Relaxed structures: Fm-3m Ag(100) on Fm-3m RbCl(100)

5 cells of Ag(100) on 2 of RbCl(100), with [031] along [001]; the film is strained by +1.5% and +1.5% in the plane and −2.2% along its normal. The learned potential PET-MAD placed the film on the substrate, for up to three pairs of terminations. DFT then relaxed up to 6 Å on each side of the interface, with the rest of the substrate held and the rest of the film rigid, and the same atoms of each slab alone.

The interface (Ag30Cl12Rb12), relaxed in r2SCAN+rVV10:
54
Lattice="4.634 4.634 0 -4.634 4.634 0 0 0 43.2" pbc="T T F"
Cl -0.005 0.005 6.935
Rb -2.32 2.321 6.938
Rb 2.314 2.321 6.938
Cl -0.005 4.639 6.935
Rb 0.008 0.008 10.195
Cl -2.314 2.324 10.186
Cl 2.32 2.324 10.186
Rb 0.008 4.642 10.195
Cl 0 0 13.481
Rb -2.317 2.317 13.481
Rb 2.317 2.317 13.481
Cl 0 4.634 13.481
Rb 0 0 16.757
Cl -2.317 2.317 16.757
Cl 2.317 2.317 16.757
Rb 0 4.634 16.757
Cl -4.596 4.648 20.002
Cl 0.009 4.606 20.003
Rb 2.319 6.929 20.044
Rb -2.271 6.958 20.044
Rb -4.543 4.657 23.248
Rb 0.002 4.576 23.251
Cl 2.289 6.886 23.313
Cl -2.197 6.984 23.316
Ag 1.443 6.505 26.264
Ag -1.39 7.435 26.263
Ag -0.422 0.961 26.443
Ag 0.476 3.715 26.45
Ag -2.29 4.654 26.386
Ag 1.447 1.872 28.346
Ag -1.394 2.801 28.346
Ag 2.346 4.654 28.314
Ag -0.424 5.619 28.291
Ag 0.477 8.325 28.289
Ag -0.431 0.941 30.316
Ag 0.486 3.733 30.316
Ag -2.29 4.654 30.318
Ag 1.414 6.504 30.328
Ag -1.36 7.438 30.328
Ag 1.418 1.873 32.318
Ag -1.363 2.8 32.318
Ag 2.344 4.654 32.318
Ag -0.436 5.581 32.318
Ag 0.491 8.361 32.318
Ag -0.439 0.945 34.326
Ag 0.488 3.725 34.326
Ag -2.292 4.652 34.326
Ag 1.415 6.506 34.326
Ag -1.366 7.433 34.326
Ag 1.414 1.873 36.286
Ag -1.366 2.8 36.286
Ag 2.341 4.654 36.286
Ag -0.439 5.581 36.286
Ag 0.487 8.361 36.286

The strained slab of Fm-3m Ag(100) alone (Ag30), relaxed in r2SCAN+rVV10:
30
Lattice="4.634 4.634 0 -4.634 4.634 0 0 0 23.04" pbc="T T F"
Ag -0.438 0.949 6.553
Ag 0.489 3.729 6.553
Ag -2.291 4.656 6.553
Ag 1.416 6.51 6.553
Ag -1.364 7.437 6.553
Ag 1.417 1.875 8.513
Ag -1.364 2.801 8.513
Ag 2.343 4.655 8.513
Ag -0.437 5.582 8.513
Ag 0.49 8.362 8.513
Ag -0.436 0.947 10.521
Ag 0.491 3.727 10.521
Ag -2.29 4.654 10.521
Ag 1.418 6.508 10.521
Ag -1.363 7.435 10.521
Ag 1.419 1.874 12.519
Ag -1.361 2.801 12.519
Ag 2.346 4.654 12.519
Ag -0.435 5.581 12.519
Ag 0.492 8.361 12.519
Ag -0.438 0.946 14.527
Ag 0.489 3.726 14.527
Ag -2.291 4.653 14.527
Ag 1.416 6.506 14.527
Ag -1.364 7.433 14.527
Ag 1.415 1.874 16.487
Ag -1.365 2.801 16.487
Ag 2.342 4.654 16.487
Ag -0.438 5.581 16.487
Ag 0.489 8.361 16.487
